Relaxed crystal structures

MnTi3V2(PO4)6 (R3), relaxed in r2SCAN+U:
{"group": "R3", "cell": {"a": 8.615, "c": 20.66}, "sites": [["Mn", "3a", 0, 0, -0.0012], ["Ti", "3a", 0, 0, 0.2091], ["Ti", "3a", 0, 0, 0.5015], ["Ti", "3a", 0, 0, 0.7125], ["V", "3a", 0, 0, 0.357], ["V", "3a", 0, 0, 0.8561], ["P", "9b", 0.0355, 0.3679, 0.7703], ["P", "9b", 0.0438, 0.6725, 0.2717], ["O", "9b", 0.0028, 0.1893, 0.163], ["O", "9b", -0.001, 0.8083, 0.6666], ["O", "9b", 0.0206, 0.1819, 0.78], ["O", "9b", 0.0181, 0.8376, 0.279], ["O", "9b", 0.1185, 0.4544, 0.7079], ["O", "9b", 0.1623, 0.6963, 0.5918], ["O", "9b", 0.1687, 0.7034, 0.2143], ["O", "9b", 0.1608, 0.4928, 0.1032]]}

Mn5Ti(PO4)6 (P21), relaxed in r2SCAN+U:
{"group": "P2_1", "cell": {"a": 9.752, "b": 17.868, "c": 4.851, "beta": 89.99}, "sites": [["Ti", "2a", 0.2828, 0.0845, 0.9595], ["Mn", "2a", 0.2861, 0.4144, 0.9104], ["Mn", "2a", 0.2839, 0.7503, 0.9148], ["Mn", "2a", 0.2218, 0.2559, 0.425], ["Mn", "2a", 0.2119, 0.5849, 0.4114], ["Mn", "2a", 0.215, 0.9129, 0.4229], ["P", "2a", 0.0993, 0.083, 0.3943], ["P", "2a", 0.0974, 0.4193, 0.3863], ["P", "2a", 0.096, 0.75, 0.3901], ["P", "2a", 0.4133, 0.2475, 0.9108], ["P", "2a", 0.3955, 0.5818, 0.893], ["P", "2a", 0.4044, 0.9183, 0.9124], ["O", "2a", 0.135, 0.0841, 0.6992], ["O", "2a", 0.1262, 0.4145, 0.6966], ["O", "2a", 0.1243, 0.7513, 0.7015], ["O", "2a", 0.3957, 0.2497, 0.2192], ["O", "2a", 0.3753, 0.5826, 0.2047], ["O", "2a", 0.3812, 0.9159, 0.2236], ["O", "2a", 0.4485, 0.081, 0.1608], ["O", "2a", 0.4415, 0.4178, 0.1431], ["O", "2a", 0.4337, 0.7486, 0.1605], ["O", "2a", 0.0568, 0.2478, 0.656], ["O", "2a", 0.0539, 0.5849, 0.6481], ["O", "2a", 0.0585, 0.9189, 0.6513], ["O", "2a", 0.1713, 0.0162, 0.2443], ["O", "2a", 0.1678, 0.355, 0.2276], ["O", "2a", 0.168, 0.6832, 0.2455], ["O", "2a", 0.1743, 0.1469, 0.2343], ["O", "2a", 0.1601, 0.4894, 0.2492], ["O", "2a", 0.1651, 0.8178, 0.2443], ["O", "2a", 0.3448, 0.175, 0.786], ["O", "2a", 0.3282, 0.5139, 0.7504], ["O", "2a", 0.3302, 0.8539, 0.7603], ["O", "2a", 0.3366, 0.3114, 0.7599], ["O", "2a", 0.3281, 0.6494, 0.7484], ["O", "2a", 0.3368, 0.9897, 0.7835]]}

BaMn2Fe4O11 (Cc), relaxed in r2SCAN+U:
{"group": "Cc", "cell": {"a": 5.809, "b": 10.02, "c": 13.482, "beta": 89.91}, "sites": [["Ba", "4a", -0.0014, 0.1654, 0.0003], ["Mn", "4a", 0.0003, 0.001, 0.7475], ["Mn", "4a", 0.248, 0.2488, 0.7475], ["Fe", "4a", 0.007, 0.4969, 0.8928], ["Fe", "4a", 0.2522, 0.2511, 0.2463], ["Fe", "4a", 0.4927, 0.0026, 0.6021], ["Fe", "4a", 0.4984, 0.333, 0.978], ["O", "4a", -0.0003, 0.3492, 0.4967], ["O", "4a", 0.011, 0.3241, 0.8255], ["O", "4a", 0.014, 0.1619, 0.6726], ["O", "4a", 0.2264, 0.4228, 1.0013], ["O", "4a", 0.2319, 0.0822, 0.17], ["O", "4a", 0.2343, 0.0881, 0.8237], ["O", "4a", 0.265, 0.4115, 0.6726], ["O", "4a", 0.2688, 0.4182, 0.326], ["O", "4a", 0.2731, 0.0772, 0.4927], ["O", "4a", 0.4888, 0.1747, 0.6706], ["O", "4a", 0.4883, 0.3365, 0.826]]}
